Relaxed structures: P63/mmc WSe2(0001) on Pna21 CdP2(110)

12 cells of WSe2(0001) on 2 of CdP2(110), with [1-210] along [001]; the film is strained by +4.5% and −1.2% in the plane and −0.4% along its normal. The learned potential PET-MAD placed the film on the substrate, for up to three pairs of terminations. DFT then relaxed up to 6 Å on each side of the interface, with the rest of the substrate held and the rest of the film rigid, and the same atoms of each slab alone.

The interface (32 Cd, 64 P, 96 Se and 48 W atoms), relaxed in r2SCAN+rVV10:
240
Lattice="10.3401 0 0 0 11.2949 0 0 0 56" pbc="T T F"
P 0.976 3.794 6.732
P 6.146 3.794 6.732
Cd 5.105 5.993 6.707
Cd 10.275 5.993 6.707
P 3.221 9.581 6.667
P 8.391 9.581 6.667
P 4.309 2.544 6.941
P 9.479 2.544 6.941
Cd 4.967 0.154 7.19
Cd 10.137 0.154 7.19
P 4.224 8.005 7.741
P 9.394 8.005 7.741
P 1.794 10.247 8.241
P 6.965 10.247 8.241
P 1.817 4.218 8.726
P 6.987 4.218 8.726
P 3.459 2.763 8.922
P 8.629 2.763 8.922
P 0.753 8.547 9.064
P 5.923 8.547 9.064
Cd 2.494 6.636 9.164
Cd 7.664 6.636 9.164
Cd 2.604 0.572 10.04
Cd 7.775 0.572 10.04
Cd 0.042 3.711 10.546
Cd 5.212 3.711 10.546
Cd 0.003 8.829 11.507
Cd 5.173 8.829 11.507
P 0.772 1.453 11.629
P 5.942 1.453 11.629
P 3.357 6.992 11.57
P 8.527 6.992 11.57
P 4.375 11.218 11.83
P 9.545 11.218 11.83
P 4.375 5.267 12.388
P 9.545 5.267 12.388
P 1.79 7.653 12.964
P 6.96 7.653 12.964
P 1.79 1.702 13.522
P 6.96 1.702 13.522
P 3.357 0.171 13.723
P 8.527 0.171 13.723
Cd 2.588 4.091 13.845
Cd 7.758 4.091 13.845
P 0.772 5.928 13.782
P 5.942 5.928 13.782
Cd 2.588 9.221 14.796
Cd 7.758 9.221 14.796
Cd 0.003 1.115 15.3
Cd 5.173 1.115 15.3
P 3.357 4.408 16.314
P 8.527 4.408 16.314
Cd 0.003 6.245 16.251
Cd 5.173 6.245 16.251
P 0.772 10.164 16.373
P 5.942 10.164 16.373
P 4.375 8.634 16.574
P 9.545 8.634 16.574
P 4.375 2.683 17.132
P 9.545 2.683 17.132
P 1.79 5.069 17.709
P 6.96 5.069 17.709
P 1.79 10.413 18.266
P 6.96 10.413 18.266
P 0.772 3.344 18.527
P 5.942 3.344 18.527
P 3.357 8.882 18.467
P 8.527 8.882 18.467
Cd 2.588 1.507 18.59
Cd 7.758 1.507 18.59
Cd 2.644 6.619 19.544
Cd 7.77 6.632 19.551
Cd 0.009 9.792 20.041
Cd 5.188 9.767 20.047
Cd 10.276 3.669 20.948
P 8.506 1.788 21.046
Cd 5.115 3.698 20.971
P 3.33 1.817 21.052
P 0.84 7.578 21.087
P 6.045 7.585 21.202
P 9.573 6.071 21.304
P 4.404 6.12 21.374
P 4.358 0.084 21.847
P 9.558 0.087 21.884
P 6.841 2.349 22.393
P 1.663 2.387 22.397
Cd 7.591 10.141 22.971
Cd 2.376 10.227 22.993
P 1.675 7.83 23.07
P 6.959 7.727 23.183
P 8.791 6.475 23.304
P 3.495 6.599 23.321
P 5.833 0.713 23.376
P 0.629 0.803 23.448
Cd 7.741 4.273 23.624
Cd 2.507 4.364 23.566
Se 1.671 1.849 26.448
Se 8.543 1.838 26.421
Se 6.821 4.663 26.447
Se 10.28 4.66 26.424
Se 5.102 7.492 26.435
Se 3.374 10.305 26.421
Se 6.825 10.297 26.441
Se 10.266 10.295 26.429
Se 5.082 1.855 26.453
Se 3.368 4.64 26.482
Se 1.652 7.479 26.453
Se 8.541 7.505 26.45
W 3.377 2.747 28.127
W 6.819 2.749 28.086
W 10.268 2.757 28.077
W 1.644 5.583 28.101
W 5.095 5.599 28.092
W 8.558 5.59 28.075
W 3.379 8.399 28.085
W 6.816 8.4 28.1
W 10.27 8.404 28.096
W 1.645 11.229 28.073
W 5.1 11.239 28.076
W 8.55 11.229 28.075
Se 1.636 1.826 29.739
Se 5.112 1.828 29.75
Se 8.547 1.835 29.722
Se 3.376 4.671 29.748
Se 6.829 4.667 29.717
Se 10.261 4.657 29.729
Se 1.655 7.489 29.742
Se 5.093 7.49 29.746
Se 8.547 7.481 29.739
Se 3.374 10.314 29.715
Se 6.823 10.317 29.726
Se 10.268 10.313 29.727
Se 3.376 1.021 33.029
Se 6.822 1.021 33.029
Se 10.269 1.021 33.029
Se 1.653 3.845 33.029
Se 5.099 3.845 33.029
Se 8.546 3.845 33.029
Se 3.376 6.668 33.029
Se 6.822 6.668 33.029
Se 10.269 6.668 33.029
Se 1.653 9.492 33.029
Se 5.099 9.492 33.029
Se 8.546 9.492 33.029
W 1.653 0.101 34.678
W 5.1 0.101 34.678
W 8.546 0.101 34.678
W 3.376 2.925 34.678
W 6.823 2.925 34.678
W 10.27 2.925 34.678
W 1.653 5.748 34.678
W 5.1 5.748 34.678
W 8.546 5.748 34.678
W 3.376 8.572 34.678
W 6.823 8.572 34.678
W 10.27 8.572 34.678
Se 3.375 1.022 36.326
Se 6.821 1.022 36.326
Se 10.268 1.022 36.326
Se 1.651 3.846 36.326
Se 5.098 3.846 36.326
Se 8.545 3.846 36.326
Se 3.375 6.67 36.326
Se 6.821 6.67 36.326
Se 10.268 6.67 36.326
Se 1.651 9.494 36.326
Se 5.098 9.494 36.326
Se 8.545 9.494 36.326
Se 1.645 0.094 39.552
Se 5.091 0.094 39.552
Se 8.538 0.094 39.552
Se 3.368 2.917 39.552
Se 6.815 2.917 39.552
Se 10.261 2.917 39.552
Se 1.645 5.741 39.552
Se 5.091 5.741 39.552
Se 8.538 5.741 39.552
Se 3.368 8.565 39.552
Se 6.815 8.565 39.552
Se 10.261 8.565 39.552
W 3.368 1.014 41.199
W 6.814 1.014 41.199
W 10.261 1.014 41.199
W 1.644 3.838 41.199
W 5.091 3.838 41.199
W 8.538 3.838 41.199
W 3.368 6.661 41.199
W 6.814 6.661 41.199
W 10.261 6.661 41.199
W 1.644 9.485 41.199
W 5.091 9.485 41.199
W 8.538 9.485 41.199
Se 1.645 0.092 42.847
Se 5.092 0.092 42.847
Se 8.538 0.092 42.847
Se 3.368 2.916 42.847
Se 6.815 2.916 42.847
Se 10.262 2.916 42.847
Se 1.645 5.74 42.847
Se 5.092 5.74 42.847
Se 8.538 5.74 42.847
Se 3.368 8.563 42.847
Se 6.815 8.563 42.847
Se 10.262 8.563 42.847
Se 3.377 0.996 46.18
Se 6.824 0.996 46.18
Se 10.271 0.996 46.18
Se 1.654 3.819 46.18
Se 5.101 3.819 46.18
Se 8.547 3.819 46.18
Se 3.377 6.643 46.18
Se 6.824 6.643 46.18
Se 10.271 6.643 46.18
Se 1.654 9.467 46.18
Se 5.101 9.467 46.18
Se 8.547 9.467 46.18
W 1.654 0.077 47.823
W 5.101 0.077 47.823
W 8.547 0.077 47.823
W 3.377 2.901 47.823
W 6.824 2.901 47.823
W 10.271 2.901 47.823
W 1.654 5.725 47.823
W 5.101 5.725 47.823
W 8.547 5.725 47.823
W 3.377 8.549 47.823
W 6.824 8.549 47.823
W 10.271 8.549 47.823
Se 3.378 0.999 49.468
Se 6.825 0.999 49.468
Se 10.272 0.999 49.468
Se 1.655 3.823 49.468
Se 5.102 3.823 49.468
Se 8.548 3.823 49.468
Se 3.378 6.647 49.468
Se 6.825 6.647 49.468
Se 10.272 6.647 49.468
Se 1.655 9.47 49.468
Se 5.102 9.47 49.468
Se 8.548 9.47 49.468

The strained slab of P63/mmc WSe2(0001) alone (96 Se and 48 W atoms), relaxed in r2SCAN+rVV10:
144
Lattice="10.3401 0 0 0 11.2949 0 0 0 36" pbc="T T F"
Se 1.649 1.833 6.5
Se 5.096 1.833 6.5
Se 8.543 1.833 6.5
Se 3.373 4.657 6.5
Se 6.819 4.657 6.5
Se 10.266 4.657 6.5
Se 1.649 7.481 6.5
Se 5.096 7.481 6.5
Se 8.542 7.481 6.5
Se 3.373 10.305 6.5
Se 6.819 10.305 6.5
Se 10.266 10.305 6.5
W 3.373 2.753 8.145
W 6.819 2.753 8.145
W 10.266 2.753 8.145
W 1.649 5.577 8.145
W 5.096 5.577 8.145
W 8.543 5.577 8.145
W 3.373 8.401 8.145
W 6.819 8.4 8.145
W 10.266 8.401 8.145
W 1.649 11.224 8.145
W 5.096 11.224 8.145
W 8.543 11.224 8.145
Se 1.649 1.833 9.788
Se 5.096 1.833 9.789
Se 8.543 1.833 9.789
Se 3.373 4.657 9.789
Se 6.819 4.657 9.789
Se 10.266 4.657 9.789
Se 1.649 7.481 9.788
Se 5.096 7.481 9.789
Se 8.543 7.48 9.789
Se 3.373 10.304 9.789
Se 6.819 10.304 9.789
Se 10.266 10.304 9.788
Se 3.376 0.918 13.028
Se 6.822 0.918 13.028
Se 10.269 0.918 13.028
Se 1.652 3.742 13.028
Se 5.099 3.742 13.028
Se 8.546 3.742 13.028
Se 3.376 6.566 13.028
Se 6.822 6.566 13.028
Se 10.269 6.566 13.028
Se 1.652 9.389 13.028
Se 5.099 9.389 13.028
Se 8.546 9.389 13.028
W 3.376 2.822 14.676
W 6.823 2.822 14.676
W 10.27 2.822 14.676
W 1.653 5.646 14.676
W 5.099 5.646 14.676
W 8.546 5.646 14.676
W 3.376 8.469 14.676
W 6.823 8.469 14.676
W 10.27 8.469 14.676
W 1.653 11.293 14.676
W 5.099 11.293 14.676
W 8.546 11.293 14.676
Se 3.374 0.92 16.324
Se 6.821 0.92 16.324
Se 10.268 0.92 16.324
Se 1.651 3.744 16.324
Se 5.098 3.744 16.324
Se 8.544 3.744 16.324
Se 3.374 6.567 16.324
Se 6.821 6.567 16.324
Se 10.268 6.567 16.324
Se 1.651 9.391 16.324
Se 5.098 9.391 16.324
Se 8.544 9.391 16.324
Se 3.368 2.815 19.55
Se 6.814 2.815 19.55
Se 10.261 2.815 19.55
Se 1.644 5.639 19.55
Se 5.091 5.639 19.55
Se 8.538 5.639 19.55
Se 3.368 8.462 19.55
Se 6.814 8.462 19.55
Se 10.261 8.462 19.55
Se 1.644 11.286 19.55
Se 5.091 11.286 19.55
Se 8.538 11.286 19.55
W 3.367 0.911 21.198
W 6.814 0.911 21.198
W 10.261 0.911 21.198
W 1.644 3.735 21.198
W 5.091 3.735 21.198
W 8.537 3.735 21.198
W 3.367 6.559 21.198
W 6.814 6.559 21.198
W 10.261 6.559 21.198
W 1.644 9.383 21.198
W 5.091 9.383 21.198
W 8.537 9.383 21.198
Se 3.368 2.813 22.845
Se 6.815 2.813 22.845
Se 10.261 2.813 22.845
Se 1.645 5.637 22.845
Se 5.091 5.637 22.845
Se 8.538 5.637 22.845
Se 3.368 8.461 22.845
Se 6.815 8.461 22.845
Se 10.261 8.461 22.845
Se 1.645 11.285 22.845
Se 5.091 11.285 22.845
Se 8.538 11.285 22.845
Se 3.377 0.893 26.179
Se 6.824 0.893 26.179
Se 10.271 0.893 26.179
Se 1.654 3.717 26.179
Se 5.101 3.717 26.179
Se 8.547 3.717 26.179
Se 3.377 6.541 26.179
Se 6.824 6.541 26.179
Se 10.271 6.541 26.179
Se 1.654 9.364 26.179
Se 5.101 9.364 26.179
Se 8.547 9.364 26.179
W 3.377 2.799 27.821
W 6.824 2.799 27.821
W 10.271 2.799 27.821
W 1.654 5.622 27.821
W 5.101 5.622 27.821
W 8.547 5.622 27.821
W 3.377 8.446 27.821
W 6.824 8.446 27.821
W 10.271 8.446 27.821
W 1.654 11.27 27.821
W 5.101 11.27 27.821
W 8.547 11.27 27.821
Se 3.378 0.897 29.466
Se 6.825 0.897 29.466
Se 10.271 0.897 29.466
Se 1.655 3.72 29.466
Se 5.101 3.72 29.466
Se 8.548 3.72 29.466
Se 3.378 6.544 29.466
Se 6.825 6.544 29.466
Se 10.271 6.544 29.466
Se 1.655 9.368 29.466
Se 5.101 9.368 29.466
Se 8.548 9.368 29.466
